Relaxed structures from a DFT study of a vacancy of Si next to a vacancy of Si in Si (Fd-3m)

They can include metastable forms and reference structures, such as a clean host or a free molecule. Learned potentials proposed many of the starting structures, and made any amorphous part.

A periodic cell (Si254, charge -1, net moment 1 μB), relaxed in DD-r2SCAN (8.5% exact exchange):
254
Lattice="-10.8755 10.8755 10.8755 10.8755 -10.8755 10.8755 10.8755 10.8755 -10.8755" pbc="T T T"
Si 9.518 9.513 -9.513
Si 10.874 8.149 -8.149
Si 6.799 9.51 -6.799
Si 12.236 9.512 -6.782
Si 9.511 12.237 -6.798
Si 10.879 5.441 -5.429
Si 8.16 8.145 -5.439
Si 10.868 10.875 -5.434
Si 6.793 6.757 -4.114
Si 12.238 6.807 -4.059
Si 9.521 9.508 -4.068
Si 6.795 12.236 -4.083
Si 14.949 4.116 -4.045
Si 10.88 2.733 -2.72
Si 16.312 2.733 -2.712
Si 8.159 5.433 -2.727
Si 13.619 5.504 -2.667
Si 5.441 8.133 -2.741
Si 10.897 8.172 -2.689
Si 2.726 10.871 -2.721
Si 8.152 10.873 -2.723
Si 5.437 13.6 -2.724
Si 2.726 16.322 -2.722
Si 9.518 1.365 -1.365
Si 14.949 1.367 -1.36
Si 6.797 4.072 -1.368
Si 12.242 4.104 -1.356
Si 4.08 6.783 -1.373
Si 9.52 6.799 -1.362
Si 1.367 9.515 -1.358
Si 6.794 9.505 -1.369
Si 4.082 12.237 -1.361
Si 9.507 12.231 -1.355
Si 1.375 14.963 -1.359
Si 5.433 0.001 -0.001
Si 10.874 0.002 -0.001
Si 16.308 0.001 -0.001
Si 2.712 2.721 -0.003
Si 8.159 2.721 -0.001
Si 13.594 2.731 0.002
Si 5.439 5.431 -0.005
Si 10.889 5.461 0.01
Si 2.727 8.149 -0.005
Si 8.155 8.155 -0.001
Si 0.01 10.874 0.002
Si 5.44 10.877 -0.001
Si 2.726 13.597 0.005
Si 2.713 19.029 0
Si 4.074 -1.361 1.363
Si 9.518 -1.362 1.362
Si 14.95 -1.362 1.362
Si 1.355 1.361 1.361
Si 6.799 1.356 1.36
Si 12.235 1.364 1.357
Si 17.672 1.364 1.354
Si 4.081 4.07 1.359
Si 9.522 4.087 1.358
Si 14.951 4.098 1.36
Si 1.372 6.788 1.36
Si 6.795 6.794 1.357
Si 12.255 6.839 1.362
Si -1.322 9.497 1.379
Si 4.081 9.517 1.359
Si 9.515 9.515 1.361
Si 1.367 12.234 1.361
Si 6.794 12.245 1.371
Si 4.081 14.961 1.368
Si 1.352 17.663 1.362
Si 5.437 -2.717 2.729
Si 10.874 -2.726 2.727
Si 2.714 -0.002 2.725
Si 8.156 -0.004 2.725
Si 13.588 0 2.722
Si 19.029 0 2.716
Si -0.009 2.726 2.717
Si 5.437 2.711 2.723
Si 10.873 2.72 2.72
Si 16.312 2.729 2.71
Si 2.725 5.428 2.721
Si 8.151 5.433 2.72
Si 13.582 5.449 2.722
Si 0.029 8.144 2.732
Si 10.861 8.147 2.729
Si 5.439 8.157 2.719
Si 2.727 10.881 2.727
Si 8.155 10.877 2.72
Si -0.006 13.586 2.716
Si 5.441 13.617 2.743
Si 2.719 16.317 2.73
Si -1.387 12.216 4.043
Si 4.076 -4.068 4.098
Si 9.508 -4.074 4.098
Si 6.793 -1.356 4.093
Si 12.227 -1.361 4.088
Si 4.076 1.355 4.088
Si 9.516 1.359 4.081
Si 14.959 1.362 4.07
Si 1.357 4.074 4.082
Si 6.794 4.074 4.081
Si 12.234 4.08 4.076
Si -1.361 6.799 4.076
Si 4.079 6.797 4.079
Si 9.504 6.794 4.082
Si 1.372 9.516 4.088
Si 6.795 9.519 4.081
Si 4.08 12.249 4.093
Si 1.354 14.953 4.081
Si -1.368 17.653 4.074
Si 13.594 -2.73 5.434
Si 16.313 -0.002 5.432
Si -2.726 2.726 5.431
Si 2.712 2.712 5.448
Si 8.158 2.718 5.442
Si 13.601 2.722 5.429
Si -0.004 5.438 5.438
Si 5.435 5.436 5.439
Si 10.874 5.439 5.436
Si -2.739 8.168 5.407
Si 2.725 8.154 5.448
Si 8.151 8.156 5.443
Si 13.582 8.153 5.426
Si -0.013 10.876 5.422
Si 5.439 10.88 5.445
Si -2.729 13.578 5.411
Si 5.441 -5.379 5.501
Si 2.731 -2.707 5.468
Si 8.145 -2.708 5.471
Si 5.437 0.004 5.458
Si 10.864 0.001 5.456
Si 2.721 13.616 5.455
Si 9.508 -6.781 6.806
Si 12.229 -4.081 6.798
Si 14.957 -1.368 6.79
Si 4.086 -1.34 6.844
Si 9.494 -1.347 6.834
Si 1.351 1.354 6.812
Si 6.804 1.366 6.81
Si 12.251 1.36 6.789
Si -1.366 4.079 6.797
Si 4.073 4.076 6.799
Si 9.522 4.08 6.796
Si 14.957 4.088 6.788
Si -4.082 6.805 6.783
Si 1.357 6.793 6.801
Si 6.794 6.795 6.802
Si 12.234 6.8 6.795
Si -1.371 9.515 6.782
Si 4.081 9.517 6.805
Si 9.522 9.518 6.789
Si -4.09 12.223 6.775
Si 1.351 12.241 6.791
Si 6.797 12.244 6.803
Si -1.368 14.946 6.782
Si 6.773 -3.979 6.905
Si 13.597 -5.455 8.136
Si 10.909 2.733 8.142
Si -2.726 5.445 8.15
Si -5.439 8.165 8.147
Si -2.721 10.881 8.147
Si -5.439 13.587 8.142
Si 8.147 -5.411 8.174
Si 10.87 -2.716 8.166
Si 2.711 0.003 8.19
Si 8.141 0.029 8.217
Si -0.013 2.717 8.159
Si 5.432 2.714 8.162
Si 2.712 5.428 8.164
Si 8.158 5.433 8.157
Si -0.009 8.159 8.15
Si 5.437 8.152 8.165
Si 10.873 8.156 8.156
Si 2.712 10.879 8.155
Si 8.159 10.876 8.155
Si 5.447 -2.552 8.342
Si 9.518 -9.51 9.511
Si 6.786 -6.775 9.528
Si 12.226 -6.791 9.511
Si 9.489 -4.043 9.535
Si 4.082 1.364 9.512
Si 9.564 1.381 9.495
Si -4.081 4.083 9.515
Si 1.351 4.064 9.522
Si 6.804 4.066 9.51
Si -6.792 6.806 9.514
Si -1.365 6.798 9.515
Si 4.076 6.788 9.521
Si 9.516 6.795 9.517
Si -4.079 9.522 9.511
Si 1.355 9.515 9.514
Si 6.799 9.515 9.519
Si -6.802 12.236 9.509
Si 4.06 -3.967 9.622
Si 1.4 -1.372 9.582
Si 6.766 -1.076 9.791
Si 8.141 2.659 10.847
Si 10.874 -10.875 10.874
Si 8.155 -8.146 10.87
Si 5.434 -5.402 10.887
Si 10.863 -5.422 10.875
Si 8.129 -2.663 10.908
Si -0.003 0.001 10.875
Si -2.723 2.723 10.878
Si 2.712 2.686 10.872
Si -5.438 5.444 10.878
Si -0.007 5.434 10.877
Si 5.437 5.418 10.872
Si 10.864 5.42 10.875
Si -2.722 8.16 10.876
Si 2.714 8.151 10.877
Si 8.156 8.151 10.88
Si 2.804 -2.568 11.074
Si 6.767 1.084 11.952
Si 9.504 -6.782 12.236
Si 1.4 1.294 12.247
Si 4.086 4.032 12.216
Si 9.494 4.042 12.223
Si -1.354 4.068 12.244
Si -4.077 6.799 12.242
Si 1.361 6.783 12.239
Si 6.793 6.783 12.231
Si 6.751 -4.018 12.258
Si 2.804 -0.198 13.444
Si 5.447 2.534 13.427
Si 5.302 -2.633 13.509
Si 8.129 -0.032 13.539
Si 8.137 -5.407 13.584
Si 0.022 2.689 13.58
Si -2.716 5.439 13.606
Si 2.731 5.408 13.583
Si 8.145 5.405 13.583
Si 5.437 8.147 13.593
Si 4.06 1.254 14.843
Si 6.793 -6.782 14.946
Si 4.077 -4.05 14.926
Si 1.379 -1.362 14.912
Si 6.751 -1.382 14.894
Si 6.773 3.971 14.855
Si 1.363 4.059 14.945
Si 4.076 6.778 14.944
Si -1.356 1.362 14.953
Si -4.082 4.114 14.994
Si 2.743 2.667 16.248
Si 5.428 -5.419 16.295
Si 0.013 -0.01 16.291
Si 5.434 -0.011 16.278
Si -2.716 2.727 16.319
Si 0.004 5.429 16.31
Si 5.441 5.374 16.255
Si 1.367 1.356 17.647
Si 4.073 4.045 17.636
Si 4.075 -1.36 17.653
Si 2.719 -0.001 19.02
Si 0.004 2.72 19.018
Si 1.359 -1.357 20.388

A periodic cell (Si254), relaxed in r2SCAN:
254
Lattice="-10.8885 10.8885 10.8885 10.8885 -10.8885 10.8885 10.8885 10.8885 -10.8885" pbc="T T T"
Si 9.53 9.524 -9.524
Si 10.885 8.156 -8.157
Si 6.808 9.52 -6.809
Si 12.251 9.521 -6.786
Si 9.523 12.249 -6.808
Si 8.161 13.613 -5.451
Si 10.895 5.452 -5.426
Si 8.168 8.15 -5.446
Si 10.878 10.885 -5.441
Si 6.797 6.753 -4.13
Si 9.526 9.523 -4.071
Si 6.791 12.251 -4.098
Si 4.085 14.975 -4.086
Si 14.966 4.168 -4.002
Si 12.255 6.825 -4.048
Si 5.442 8.132 -2.756
Si 10.895 2.746 -2.72
Si 16.33 2.75 -2.704
Si 8.164 5.435 -2.734
Si 10.897 8.181 -2.687
Si 2.735 10.883 -2.73
Si 8.14 10.885 -2.737
Si 5.442 13.613 -2.724
Si 2.733 16.346 -2.727
Si 13.635 5.58 -2.598
Si 9.528 1.371 -1.37
Si 14.968 1.374 -1.357
Si 6.801 4.072 -1.378
Si 4.083 6.771 -1.395
Si 9.518 6.809 -1.361
Si 1.379 9.523 -1.364
Si 6.788 9.513 -1.377
Si 4.086 12.251 -1.362
Si 9.473 12.266 -1.378
Si 1.385 14.986 -1.361
Si 12.258 4.124 -1.345
Si 5.442 0.002 -0.003
Si 10.884 0.003 -0.003
Si 16.33 0.003 -0.002
Si 2.717 2.719 -0.007
Si 8.17 2.728 -0.004
Si 13.61 2.739 0.005
Si 5.44 5.429 -0.012
Si 10.897 5.481 0.012
Si 2.737 8.15 -0.015
Si 8.146 8.163 -0.004
Si 0.028 10.888 0.001
Si 5.441 10.889 0
Si 10.816 10.912 -0.023
Si 2.735 13.618 0.006
Si 8.14 13.626 0.004
Si 2.714 19.057 0
Si 4.083 -1.363 1.365
Si 9.53 -1.364 1.365
Si 14.972 -1.364 1.364
Si 1.362 1.355 1.361
Si 6.81 1.359 1.362
Si 12.246 1.367 1.357
Si 17.695 1.368 1.353
Si -1.353 4.086 1.358
Si 4.087 4.068 1.358
Si 9.531 4.099 1.364
Si 14.967 4.107 1.367
Si 1.385 6.79 1.358
Si 6.79 6.798 1.356
Si 12.238 6.863 1.406
Si -1.291 9.504 1.385
Si 4.084 9.527 1.362
Si 9.497 9.528 1.361
Si 1.379 12.253 1.366
Si 6.788 12.266 1.376
Si 4.085 14.986 1.373
Si 1.355 17.688 1.366
Si 5.446 -2.718 2.735
Si 10.886 -2.731 2.733
Si 2.718 -0.009 2.73
Si 8.167 -0.005 2.729
Si 13.603 0.001 2.72
Si 19.051 0 2.717
Si 0.002 2.719 2.722
Si 5.439 2.706 2.727
Si 10.885 2.724 2.722
Si 16.334 2.733 2.712
Si 2.734 5.429 2.724
Si 8.14 5.43 2.723
Si -2.705 5.454 2.725
Si 13.596 5.457 2.729
Si 0.052 8.149 2.739
Si 5.439 8.165 2.724
Si 2.737 10.903 2.739
Si 8.146 10.893 2.726
Si 0.007 13.607 2.723
Si 2.725 16.344 2.74
Si 10.808 8.138 2.751
Si 5.442 13.645 2.756
Si 12.238 9.483 4.026
Si -1.372 12.235 4.049
Si 4.083 -4.066 4.111
Si 9.519 -4.081 4.108
Si 6.804 -1.357 4.101
Si 12.244 -1.365 4.09
Si 4.079 1.35 4.095
Si 9.529 1.361 4.086
Si 14.975 1.365 4.067
Si 1.365 4.075 4.086
Si 6.792 4.069 4.089
Si 12.243 4.086 4.083
Si -1.338 6.804 4.085
Si 4.083 6.803 4.086
Si 9.474 6.783 4.106
Si 14.967 6.805 4.084
Si 1.385 9.531 4.099
Si 6.79 9.533 4.091
Si 4.083 12.284 4.117
Si 9.518 12.25 4.08
Si 1.361 14.98 4.096
Si -1.37 17.669 4.081
Si 13.613 -2.739 5.434
Si 16.327 -0.004 5.429
Si 8.17 2.721 5.448
Si 13.621 2.727 5.431
Si -5.44 5.446 5.443
Si 0.008 5.439 5.45
Si 5.44 5.441 5.448
Si 10.879 5.445 5.444
Si -2.705 8.164 5.436
Si 13.595 8.159 5.432
Si -0.001 10.893 5.433
Si 10.897 10.877 5.408
Si -2.73 13.59 5.41
Si 5.447 -5.364 5.529
Si 2.736 -2.706 5.486
Si 8.155 -2.707 5.486
Si 5.447 0.005 5.468
Si 10.882 0.003 5.46
Si 2.717 2.713 5.454
Si 2.734 8.165 5.46
Si 8.14 8.166 5.459
Si 5.44 10.901 5.459
Si 2.728 13.663 5.493
Si 9.518 -6.788 6.813
Si 12.249 -4.095 6.797
Si 14.974 -1.373 6.791
Si 9.516 -1.35 6.842
Si 1.341 1.363 6.815
Si 6.818 1.368 6.818
Si 12.273 1.362 6.791
Si -1.372 4.088 6.8
Si 4.076 4.082 6.807
Si 9.534 4.082 6.806
Si -4.081 6.815 6.796
Si 1.364 6.803 6.813
Si 6.792 6.8 6.82
Si 12.243 6.806 6.803
Si -1.353 9.531 6.803
Si 4.087 9.531 6.821
Si 9.531 9.525 6.79
Si -4.1 12.233 6.765
Si 1.357 12.265 6.808
Si 6.801 12.267 6.817
Si -1.37 14.964 6.788
Si 6.778 -3.96 6.941
Si 4.09 -1.33 6.863
Si 13.616 -5.492 8.114
Si 10.94 2.744 8.145
Si -2.726 10.895 8.148
Si -5.447 13.593 8.139
Si 8.159 -5.409 8.187
Si 10.895 -2.723 8.17
Si 2.706 0.018 8.196
Si 8.176 0.044 8.224
Si -0.025 2.724 8.165
Si 5.447 2.723 8.167
Si 2.717 5.435 8.176
Si 8.17 5.441 8.167
Si -2.728 5.452 8.164
Si -5.443 8.177 8.156
Si 0.002 8.167 8.17
Si 5.439 8.162 8.183
Si 10.885 8.167 8.165
Si 2.717 10.896 8.17
Si 8.17 10.892 8.161
Si 5.458 -2.502 8.394
Si 9.528 -9.518 9.518
Si 6.789 -6.764 9.544
Si 12.246 -6.808 9.512
Si 9.516 -4.048 9.542
Si 4.079 1.383 9.507
Si 9.606 1.39 9.499
Si -4.097 4.098 9.526
Si 1.341 4.074 9.526
Si 6.818 4.071 9.521
Si -6.802 6.822 9.524
Si -1.366 6.809 9.529
Si 4.079 6.794 9.539
Si 9.529 6.803 9.528
Si -4.082 9.536 9.52
Si 1.362 9.528 9.534
Si 6.811 9.527 9.53
Si -6.809 12.246 9.515
Si 1.355 -1.326 9.589
Si 4.068 -3.855 9.748
Si 6.82 -1.037 9.833
Si 8.176 2.664 10.845
Si 10.884 -10.885 10.886
Si 8.163 -8.148 10.882
Si 5.435 -5.387 10.921
Si 10.888 -5.433 10.884
Si 8.17 -2.661 10.925
Si 2.705 2.693 10.871
Si -0.01 5.441 10.892
Si 5.447 5.42 10.883
Si 10.882 5.429 10.886
Si -5.45 5.459 10.892
Si -2.726 8.172 10.889
Si 2.718 8.159 10.897
Si 8.167 8.16 10.894
Si 2.705 -2.417 11.213
Si 6.82 1.056 11.926
Si 1.355 1.3 12.214
Si 4.09 4.026 12.218
Si 9.517 4.047 12.239
Si 6.804 6.788 12.245
Si 6.819 -4.054 12.268
Si -1.363 4.072 12.255
Si -4.08 6.809 12.257
Si 1.362 6.787 12.257
Si 2.705 -0.325 13.306
Si 5.458 2.494 13.391
Si 8.17 -0.036 13.55
Si 5.446 -2.743 13.632
Si 0.009 2.687 13.597
Si -2.721 5.446 13.627
Si 2.737 5.403 13.595
Si 8.155 5.403 13.596
Si 5.446 8.153 13.607
Si 4.067 1.141 14.744
Si 6.778 3.948 14.849
Si 6.82 -1.379 14.943
Si 6.808 -6.796 14.963
Si 1.366 4.048 14.952
Si -4.091 4.131 15.024
Si 4.083 6.778 14.955
Si 2.747 2.599 16.198
Si 5.435 -0.032 16.276
Si -2.724 2.734 16.342
Si 0.007 5.427 16.325
Si 5.447 5.359 16.253
Si 4.078 4.003 17.609
Si 4.078 -1.367 17.67
Si 1.37 1.345 17.653
Si 2.721 -0.005 19.038
Si 0.006 2.72 19.031
Si 1.358 -1.356 20.41
